Relaxed structures: Fm-3m Au(100) on P4/nmm LaSF(001)

2 cells of Au(100) on 1 of LaSF(001), with [010] along [100]; the film is strained by −1.8% and −1.8% in the plane and +2.7% along its normal. The learned potential PET-MAD placed the film on the substrate, for up to three pairs of terminations. DFT then relaxed up to 6 Å on each side of the interface, with the rest of the substrate held and the rest of the film rigid, and the same atoms of each slab alone.

The strained slab of Fm-3m Au(100) alone (Au12), relaxed in r2SCAN+rVV10:
12
Lattice="4.0386 0 0 0 4.0386 0 0 0 24" pbc="T T F"
Au 0.276 1.796 6.733
Au 2.295 3.816 6.733
Au 2.295 1.797 8.82
Au 0.276 3.816 8.82
Au 0.276 1.797 10.947
Au 2.295 3.817 10.947
Au 2.299 1.799 13.056
Au 0.279 3.819 13.056
Au 0.275 1.794 15.183
Au 2.294 3.813 15.183
Au 2.295 1.794 17.295
Au 0.276 3.813 17.295
